Crystal record: BaSrPtI (P21/m)

BaSrPtI was derived from Sr2PtI (P21/m; itself a constructed crystal) by replacing 50% of the Sr by Ba in an ordered pattern.

PBEsol: plane-wave DFT (our DFT code), gave the structure
HSE06: hybrid DFT (our DFT code), relaxed for itself
PET-MAD-S 1.6: machine-learned potential, relaxed for itself

Computing times, on virtual CPUs of a shared AMD EPYC server
Method | k-points | One run
PBEsol (our DFT code) | 6×8×4 | 72 s on 1 CPU
OFR2 (VASP) | 6×8×4 | not given
r2SCAN (our DFT code) | 6×8×4 | 73 s on 1 CPU
HSE06 (our DFT code) | 5×7×3 | 49 s on 6 CPUs
HSE12 (our DFT code) | 5×7×3 | 65 s on 6 CPUs
PET-MAD-S 1.6 | n/a | under 1 s on 1 CPU
One run is the wall time to compute the 8-atom cell from scratch, at fixed geometry with those k-points, plus any analysis of its bands, orbitals and charges, which differs between methods.

The formation energy's elemental references include the I2 molecule. HSE06 tends to make a metal's bands too wide and its moments too large, so a GGA is often nearer to measurement. The density of states is a broadened average over interpolated bands, and can be 20% or more from the value at the Fermi level itself.

The crystal is monoclinic (P21/m). Its primitive cell in POSCAR format:
BaSrPtI
1.0
6.3793 0 0.0055
0 4.5508 0
-1.5836 0 9.2512
Sr Ba I Pt
2 2 2 2
Direct
0.1794 0.75 0.1282
0.8206 0.25 0.8718
0.3082 0.75 0.7342
0.6918 0.25 0.2658
0.7689 0.75 0.5775
0.2311 0.25 0.4225
0.654 0.75 0.0405
0.346 0.25 0.9595

Formation energy (eV/atom): PBEsol gives −1.186, HSE06 gives −1.260, PET-MAD-S 1.6 gives −1.379
Volume per atom (Å³): PBEsol gives 33.58, HSE06 gives 35.78, PET-MAD-S 1.6 gives 34.77
Bulk modulus (GPa): PBEsol gives 31, PET-MAD-S 1.6 gives 31
Density of states within 0.4 eV of E_F (states/eV per atom): PBEsol gives 0.44, HSE06 gives 0.36
Shear modulus (GPa): PBEsol gives 14, PET-MAD-S 1.6 gives 15
Debye temperature from elasticity (K): PBEsol gives 151, PET-MAD-S 1.6 gives 156

It has no band gap in PBEsol. It has none in HSE06 or HSE12 either.

At 0 K, PBEsol finds no imaginary vibration at the zone centre. Its PBEsol energy of mixing from Sr2PtI and Ba2PtI in the P21/m structure is −13 meV/atom.